Relaxed structures: amorphous Zn44Si30W20In6 oxide

A learned potential made each cell by melting and quenching, and DFT then relaxed it at 0 K.

A cell of the glass, with its volume free (In2O62Si11W7Zn16), relaxed in r2SCAN+rVV10:
98
Lattice="10.8999 0 0 0 10.8999 0 0 0 10.8999" pbc="T T T"
O 3.724 0.386 0.187
O 9.027 10.487 0.223
O 10.174 7.891 0.335
O 0.022 5.378 0.5
O 1.817 2.361 0.567
O 4.689 5.84 0.613
W 5.07 1.572 0.758
Zn 8.374 8.282 0.782
Zn 2.977 9.619 0.82
O 4.365 8.326 1.318
O 0.045 0.699 1.446
O 7.023 6.972 1.409
O 5.954 0.111 1.645
O 5.464 3.172 1.569
Si 0.852 2.101 1.785
Si 10.485 4.879 1.982
O 8.879 5.12 2.022
W 9.249 0.172 2.123
O 10.685 3.29 2.069
O 8.201 1.532 2.16
Zn 4.541 5.023 2.324
O 8.431 9.418 2.432
Si 7.699 6.059 2.541
O 4.046 1.394 2.73
O 3.061 4.001 2.946
Si 4.064 8.107 2.926
O 6.508 5.018 3.048
O 2.752 9.23 3.015
O 3.604 6.593 3.192
O 1.559 1.892 3.266
O 0.287 5.66 3.251
Si 3.07 2.469 3.455
In 5.477 0.031 3.686
O 5.358 8.718 3.681
O 9.97 0.307 3.833
O 8.286 6.892 3.826
Zn 7.335 8.569 3.892
Zn 2.148 5.468 3.956
O 6.258 1.975 4.222
W 6.998 3.546 4.179
O 0.403 8.522 4.307
O 8.739 3.369 4.393
Zn 10.208 6.909 4.47
Si 1.887 9.155 4.464
O 7.261 10.319 4.716
Zn 9.646 1.807 5.025
O 3.466 2.616 5.058
O 2.934 8.188 5.204
Zn 10.46 10.05 5.414
O 1.58 10.495 5.361
O 4.549 10.884 5.528
O 6.451 4.279 5.643
O 2.192 4.896 5.862
O 4.754 6.531 6.024
O 8.883 8.904 6.123
Si 7.94 10.296 6.19
Zn 2.837 0.771 6.265
O 10.744 2.722 6.287
Si 3.118 3.65 6.332
O 9.101 0.509 6.385
O 10.378 6.69 6.543
Si 3.768 7.684 6.502
Si 5.089 10.392 6.997
O 2.291 2.48 7.186
O 4.619 8.87 7.192
O 4.376 3.96 7.315
In 5.979 5.592 7.294
O 6.71 10.406 7.257
Zn 1.253 5.939 7.516
O 7.449 7.263 7.453
O 2.614 7.308 7.564
O 7.932 4.663 7.695
W 9.177 7.486 7.72
O 4.186 0.47 7.936
O 6.679 2.286 8
W 0.424 2.633 7.952
Zn 4.705 2.263 8.381
O 0.875 4.259 8.489
O 9.717 8.953 8.585
O 0.889 1.059 8.721
W 7.902 3.278 8.788
O 9.6 2.576 8.858
O 9.422 6.361 9.229
Zn 2.24 8.303 9.187
O 5.824 6.17 9.337
O 1.002 6.86 9.433
O 4.114 8.208 9.778
Zn 2.06 0.919 10.229
O 4.37 2.745 10.195
O 7.319 3.964 10.307
O 1.602 9.74 10.348
Zn 10.579 9.672 10.265
Si 10.64 6.594 10.368
O 6.45 1.323 10.471
O 6.757 8.641 10.468
Zn 5.414 4.301 10.611
W 5.38 7.379 10.653
Zn 7.088 10.503 10.789

A cell of the glass, with its volume free (In2O65Si11W8Zn16), relaxed in r2SCAN+rVV10:
102
Lattice="11.0869 0 0 0 11.0869 0 0 0 11.0869" pbc="T T T"
O 2.17 1.473 0.202
O 4.975 9.847 0.176
O 8.932 2.327 0.311
Zn 0.822 3.085 0.411
O 4.29 4.855 0.415
W 1.804 6.471 0.424
Si 7.158 6.33 0.483
Zn 8.588 10.399 0.467
Zn 5.337 0.619 0.656
O 8.633 6.845 0.747
O 6.033 7.584 0.672
Si 1.706 0.081 0.999
W 5.585 3.698 1.02
O 7.258 0.506 1.173
O 2.708 8.057 1.407
O 9.778 9.325 1.444
O 4.63 2.242 1.466
Si 8.067 1.856 1.643
O 6.613 5.285 1.565
O 0.317 0.436 1.721
O 2.826 10.648 2.052
O 7.049 2.951 2.17
O 1.541 5.885 2.172
O 0.363 2.938 2.287
Zn 5.612 7.814 2.631
O 9.218 1.46 2.721
Si 2.864 9.109 2.677
Si 10.831 1.498 2.826
W 9.18 8.53 2.934
O 7.415 8.424 2.999
Zn 1.463 4.281 3.227
O 10.064 7.02 3.251
O 3.465 4.023 3.424
Zn 0.898 7.148 3.532
O 4.203 8.792 3.468
O 1.494 8.956 3.584
O 5.344 6.465 4.031
O 0.188 1.045 4.328
O 9.686 9.637 4.252
O 3.862 1.509 4.751
O 1.526 3.121 4.817
O 0.927 5.753 4.916
W 3.581 3.171 4.99
In 0.463 10.122 5.092
O 9.436 2.563 5.552
O 5.272 3.799 5.582
W 5.014 7.336 5.554
O 5.784 8.932 5.745
W 0.088 2.647 5.962
O 0.223 8.153 6.075
O 3.322 7.306 6.187
O 9.384 6.221 6.309
O 1.965 10.481 6.336
W 0.064 6.414 6.38
O 6.603 1.777 6.748
O 2.882 3.556 6.758
O 5.927 6.468 6.826
Zn 8.496 1.542 6.927
Si 6.147 3.323 6.875
O 0.061 4.193 6.975
O 0.344 1.441 7.144
O 9.292 10.775 7.168
O 7.317 4.272 7.422
O 4.316 10.591 7.614
In 7.836 6.272 7.728
O 7.838 8.388 7.729
Zn 5.708 9.24 7.657
Si 2.713 10.439 7.722
O 0.839 6.356 8.046
Zn 2.697 7.093 8.047
O 5.049 3.171 8.118
Zn 5.479 0.976 8.248
Si 3.566 3.868 8.181
O 3.738 5.431 8.432
W 8.559 9.868 8.511
O 6.966 10.781 8.525
O 2.342 9.037 8.591
O 2.228 0.538 8.762
O 8.635 2.344 8.756
Zn 10.975 4.423 8.944
O 9.304 5.44 9.183
O 9.947 8.719 9.194
O 2.755 3.071 9.341
O 5.326 8.19 9.281
Zn 7.77 4.007 9.416
Zn 0.602 9.219 9.588
Si 2.953 1.525 9.811
O 9.481 0.147 9.936
O 10.965 2.615 9.881
Zn 4.825 6.059 9.912
O 4.5 1.129 9.975
Si 9.544 1.804 9.967
O 6.822 5.886 9.991
O 3.043 7.042 10.262
Zn 9.675 7.036 10.278
O 7.58 9.2 10.388
O 6.375 3.228 10.605
Si 6.029 8.801 10.612
Zn 3.294 9.057 10.565
O 1.226 4.893 10.789
O 0.418 7.443 11.007
O 1.594 10.043 10.958

A cell of the glass, with its volume free (In2O62Si11W7Zn16), relaxed in r2SCAN+rVV10:
98
Lattice="10.9668 0 0 0 10.9668 0 0 0 10.9668" pbc="T T T"
O 4.978 6.827 0.103
O 2.409 6.78 0.409
O 9.831 1.234 0.503
O 7.354 0.31 0.741
O 5.611 4.229 0.693
O 9.498 6.151 0.956
Si 9.334 7.762 1.035
O 1.079 0.058 1.112
O 10.84 8.394 1.261
O 2.485 3.638 1.39
Si 8.608 0.97 1.474
Zn 5.795 10.403 1.462
W 3.654 7.409 1.551
O 4.939 8.754 1.94
Zn 4.129 4.23 2.03
O 8.119 2.41 2.134
O 8.596 8.225 2.433
O 4.87 0.838 2.465
O 4.159 6.079 2.597
O 9.254 10.934 2.641
Zn 0.41 0.342 2.846
O 2.499 8.15 2.83
Zn 0.55 7.925 2.963
Si 8.483 9.591 3.315
O 10.092 4.197 3.374
O 6.951 10.025 3.377
O 4.926 3.356 3.582
W 8.592 3.431 3.627
Zn 5.435 8.952 3.805
O 0.97 9.81 3.926
W 4.669 1.677 4.025
O 0.511 1.771 4.13
O 7.498 4.645 4.271
O 3.929 10.175 4.47
O 9.41 9.303 4.619
O 2.992 1.776 4.736
O 10.921 7.143 4.675
O 8.793 2.093 4.87
W 2.41 9.328 4.902
O 1.855 4.3 5.087
O 5.9 1.423 5.29
W 1.375 2.635 5.44
O 2.73 7.607 5.442
O 5.607 8.003 5.433
Si 9.716 7.939 5.462
Zn 1.413 6.088 5.659
O 8.298 7.256 5.743
Zn 7.116 5.86 5.968
O 10.666 3.182 6.246
O 7.502 10.204 6.167
Si 9.55 2.015 6.337
O 1.926 10.025 6.447
O 10.232 0.609 6.72
O 6.133 4.535 6.806
Zn 4.24 7.277 6.766
Zn 6.217 2.455 6.906
W 6.499 8.914 6.87
O 10.289 8.371 6.99
O 1.766 1.855 7.07
O 8.306 2.41 7.317
O 3.57 5.58 7.283
O 4.338 2.991 7.409
O 0.891 6.24 7.483
Zn 9.059 10.3 7.528
O 5.153 9.81 7.619
Si 4.742 4.543 7.673
O 6.289 7.194 7.694
Zn 0.979 0.129 7.797
Si 10.778 7.251 8.152
O 7.804 9.036 8.335
Zn 3.158 1.955 8.439
O 3.57 7.993 8.562
O 9.494 6.401 8.694
O 3.098 0.005 8.783
Si 8.116 2.056 8.963
O 6.496 2.169 9.016
O 8.572 0.52 9.088
In 2.342 6.348 9.202
Zn 7.739 7.31 9.193
O 4.981 4.813 9.274
O 0.693 7.901 9.342
W 3.999 9.583 9.431
O 0.386 10.824 9.615
O 1.987 4.454 9.738
O 8.938 3.13 9.805
Zn 7.664 10.081 10.121
O 7.242 5.734 10.183
O 3.529 2.352 10.28
In 9.214 5.025 10.289
O 5.57 9.951 10.253
Zn 5.362 2.788 10.376
O 0.97 2.315 10.536
Si 5.712 5.481 10.603
Si 2.262 3.287 10.821
O 8.542 8.435 10.767
Zn 0.98 9.184 10.827
Si 0.35 0.886 10.889
O 3.038 9.217 10.905

A cell of the glass, with its volume free (In2O62Si11W7Zn16), relaxed in r2SCAN+rVV10:
98
Lattice="10.9834 0 0 0 10.9834 0 0 0 10.9834" pbc="T T T"
O 7.226 2.119 0.079
O 5.087 7.051 0.227
In 5.135 2.602 0.278
O 2.804 10.218 0.344
Zn 8.086 0.483 0.834
O 3.082 1.937 0.843
Si 6.653 7.334 0.804
O 9.266 3.579 0.887
Si 10.833 3.999 1.022
O 1.856 7.111 1.034
Zn 1.52 9.037 1.098
O 7.155 5.94 1.382
O 9.49 7.882 1.401
Zn 3.695 7.226 1.7
O 0.76 2.981 1.836
O 10.701 5.354 1.911
O 6.532 8.494 1.919
O 9.703 0.906 1.963
Zn 8.867 5.872 2.011
O 6.674 0.146 2.105
Si 2.155 2.234 2.126
O 5.436 3.198 2.357
O 3.643 8.998 2.617
O 3.828 5.568 2.671
O 0.312 9.433 2.679
Zn 1.076 6.267 2.764
O 1.554 0.893 2.875
Si 7.021 9.718 2.887
W 10.846 0.18 3.107
Zn 5.919 1.49 3.217
O 2.985 3.117 3.183
Si 4.298 4.084 3.152
O 8.563 9.712 3.291
Zn 9.858 8.384 3.596
O 9.217 6.592 3.86
O 1.858 7.307 4.017
O 4.172 0.562 4.107
O 6.064 9.709 4.19
W 3.972 9.511 4.294
O 4.654 4.426 4.725
O 10.401 0.302 4.768
O 10.103 3.222 4.816
O 1.459 4.835 4.879
In 3.33 6.09 4.893
O 4.498 7.934 5
O 6.119 1.813 5.128
O 2.419 9.737 5.132
O 7.465 4.943 5.15
Si 4.75 1.055 5.597
W 8.61 6.199 5.56
Zn 1.377 8.164 5.681
O 10.499 8.652 5.722
Zn 6.103 3.642 5.796
W 0.279 3.909 5.879
O 7.875 7.784 5.913
Zn 6.507 9.309 6.08
O 10.295 5.723 6.179
O 1.506 2.543 6.285
O 4.807 10.575 6.288
O 8.119 10.462 6.472
O 4.012 2.124 6.566
O 2.643 6.989 6.701
W 9.582 9.652 6.996
Si 2.765 2.837 7.304
O 2.934 4.487 7.399
O 6.393 3.729 7.63
O 10.765 3.821 7.732
O 8.196 5.853 7.663
O 5.85 8.628 7.764
O 10.598 10.803 7.851
Si 2.547 5.992 7.973
Zn 4.364 9.646 8
Si 7.181 4.808 8.445
Zn 10.167 5.562 8.414
O 9.101 8.572 8.386
O 1.096 6.187 8.616
Zn 7.215 7.692 8.572
O 2.824 10.426 8.643
O 2.43 2.294 8.774
O 6.158 5.916 9.131
O 3.585 6.417 9.161
Zn 0.508 2.787 9.294
O 8.084 4.237 9.654
Zn 10.323 0.225 9.802
O 9.581 2.049 9.755
O 4.565 1.07 9.998
O 9.922 6.659 10.029
W 2.8 0.524 10.094
Si 4.811 5.858 10.05
O 1.01 1.018 10.346
Si 8.52 2.961 10.538
Zn 1.029 6.266 10.533
O 7.516 7.909 10.523
O 0.225 9.026 10.53
O 0.534 4.317 10.583
O 8.89 10.175 10.643
O 4.542 4.44 10.67
W 9.539 8.343 10.677

A cell of the glass, with its volume free (In2O62Si11W7Zn16), relaxed in r2SCAN+rVV10:
98
Lattice="11.1229 0 0 0 11.1229 0 0 0 11.1229" pbc="T T T"
O 10.049 5.291 0.182
O 6.749 5.972 0.218
In 4.856 2.518 0.311
Zn 7.414 9.896 0.31
O 1.077 9.712 0.5
Si 3.073 5.739 0.568
O 1.469 5.928 0.576
Zn 8.153 1.524 1.1
Zn 10.459 9.815 1.105
Zn 8.255 5.008 1.232
Zn 6.046 7.57 1.394
O 3.374 1.989 1.459
O 7.712 8.53 1.57
O 8.6 3.225 1.75
O 9.021 10.993 1.742
O 6.211 1.945 1.8
Zn 11.074 6.275 1.792
O 0.743 1.901 1.858
O 3.717 5.431 1.981
O 10.272 7.989 1.952
Zn 10.408 2.933 2.379
Si 2.191 2.001 2.496
Si 8.776 7.901 2.607
O 8.393 6.311 2.703
O 6.058 4.465 2.9
O 10.824 4.85 3.045
O 5.432 7.052 3.074
Si 4.868 5.574 3.157
O 2.508 0.642 3.504
W 6.539 2.614 3.522
O 2.262 3.292 3.507
O 0.09 10.15 3.782
In 9.064 10.947 3.78
O 9.922 1.792 4.004
O 8.695 8.711 4.009
O 7.305 1.069 4.102
Zn 8.041 5.583 4.404
O 5.127 2.536 4.485
O 8.02 3.596 4.502
O 4.009 5.167 4.493
Si 10.993 5.116 4.634
W 1.484 10.769 4.645
Si 2.65 4.294 4.694
O 1.444 5.389 4.947
Si 9.331 2.776 5.141
O 9.925 6.237 5.178
O 10.558 3.797 5.469
O 2.213 9.439 5.578
O 6.688 5.741 5.717
Zn 9.429 8.723 5.814
O 9.174 10.635 5.827
O 0.884 0.806 5.852
O 2.871 3.427 6.052
O 5.462 8.115 6.318
O 8.912 2.133 6.533
Zn 7.767 0.552 6.676
Zn 10.341 0.822 7.041
W 6.429 6.918 7.038
Zn 2.067 2.002 7.146
Zn 9.91 6.472 7.117
O 8.132 7.591 7.123
O 10.83 8.244 7.142
Zn 4.235 4.047 7.161
O 6.069 1.102 7.292
Zn 1.719 8.741 7.382
O 3.306 0.449 7.493
O 5.41 5.237 7.913
O 0.447 1.827 8.186
O 8.981 0.065 8.283
W 4.858 0.327 8.336
O 3.284 8.015 8.392
O 10.424 5.251 8.462
O 3.201 3.081 8.582
O 5.346 9.731 8.584
O 7.951 5.245 8.898
Zn 10.383 9.049 8.872
O 1.07 9.876 8.87
O 5.924 7.211 9.033
O 1.852 5.421 9.147
Si 2.397 3.972 9.617
W 6.419 5.315 9.652
Si 0.517 1.788 9.799
W 4.39 8.395 9.771
Si 9.042 0.221 9.865
O 4.787 1.094 9.923
O 11.045 7.456 9.91
W 0.095 5.736 9.972
O 6.04 3.625 10.144
O 1 3.319 10.228
O 1.711 0.819 10.295
O 10.168 1.337 10.349
O 3.293 9.775 10.329
Si 1.714 10.306 10.312
O 9.412 9.815 10.376
O 7.619 0.56 10.59
O 3.44 4.344 10.845
O 3.839 6.963 10.91
O 5.686 8.911 11.073

A cell of the glass, with its volume free (In2O65Si11W8Zn16), relaxed in r2SCAN+rVV10:
102
Lattice="11.0672 0 0 0 11.0672 0 0 0 11.0672" pbc="T T T"
W 4.679 2.457 0.141
W 0.748 0.286 0.327
O 4.737 4.195 0.272
Si 1.615 7.237 0.373
O 9.319 7.5 0.352
Zn 3.684 9.357 0.411
O 7.733 3.582 0.755
O 8.613 1.061 0.871
O 5.165 7.574 0.855
O 2.307 10.767 0.987
O 2.766 6.515 1.209
O 0.541 7.908 1.403
O 4.06 1.896 1.667
Si 10.003 7.982 1.746
O 10.09 4.236 1.767
O 0.053 0.512 1.962
Si 8.458 4.171 2.054
O 9.289 9.314 2.238
O 4.355 9.496 2.318
O 1.729 3.946 2.367
Si 5.141 8.062 2.394
O 7.789 5.611 2.453
Zn 8.533 1.248 2.727
Si 0.211 3.814 2.847
Zn 2.487 5.788 2.912
O 9.944 6.999 3.148
O 6.643 8.076 3.109
Zn 3.144 10.659 3.209
O 8.197 3.119 3.284
Zn 3.189 2.918 3.373
O 6.815 0.39 3.459
O 4.288 7.143 3.47
O 2.131 1.244 3.643
O 10.852 2.449 3.592
In 8.042 9.701 3.835
W 0.385 0.499 3.938
O 1.129 9.973 3.914
O 9.582 0.214 4.045
O 4.859 2.167 4.121
O 3.695 4.762 4.147
O 11.029 4.86 4.107
W 7.676 6.507 4.132
O 1.495 6.965 4.173
Si 11.032 6.49 4.287
Si 4.453 6.073 4.704
Zn 9.268 3.471 4.806
W 5.707 0.848 4.9
O 6.09 5.945 4.867
O 8.573 5.301 5.029
O 8.343 7.944 5.008
O 4.283 10.744 5.018
O 7.248 10.401 5.746
O 0.366 0.859 5.804
O 10.654 6.727 5.853
O 3.894 6.671 6.092
Zn 1.972 7.326 6.146
O 6.294 1.765 6.297
O 10.318 3.279 6.349
Zn 3.246 10.344 6.699
O 8.971 1.13 6.823
Si 10.488 1.725 6.777
Zn 10.937 5.038 6.938
Zn 9.635 7.906 6.974
O 1.986 9.013 7.067
Si 8.129 10.758 7.061
O 2.667 1.339 7.237
O 7.589 3.964 7.489
O 1.521 5.908 7.545
O 8.043 6.835 7.493
O 9.212 9.679 7.529
O 4.822 10.761 7.69
Zn 7.379 2.107 7.952
Zn 4.156 6.585 7.997
O 0.108 1.731 8.241
O 7.201 0.104 8.349
W 7.408 5.475 8.434
O 4.755 8.321 8.694
W 2.001 1.726 8.787
O 10.579 7.851 8.831
Zn 1.287 8.806 8.817
O 1.961 3.593 8.902
O 10.88 4.733 8.909
O 5.698 5.682 8.873
W 5.642 9.828 9.016
Si 1.609 5.257 9.072
O 3.156 5.793 9.437
O 1.768 0.042 9.494
O 8.598 2.359 9.598
Zn 10.376 3.056 9.64
O 7.177 8.972 9.644
In 9.157 9.045 9.805
O 3.608 1.93 9.874
O 8.356 5.359 9.919
Zn 10.094 6.266 10.046
O 0.949 6.051 10.502
O 2.242 8.401 10.491
O 4.892 10.491 10.489
O 10.649 10.222 10.639
O 6.322 1.809 10.714
O 0.702 2.015 10.751
Si 7.913 2.152 11.041
Zn 4.314 6.126 10.988
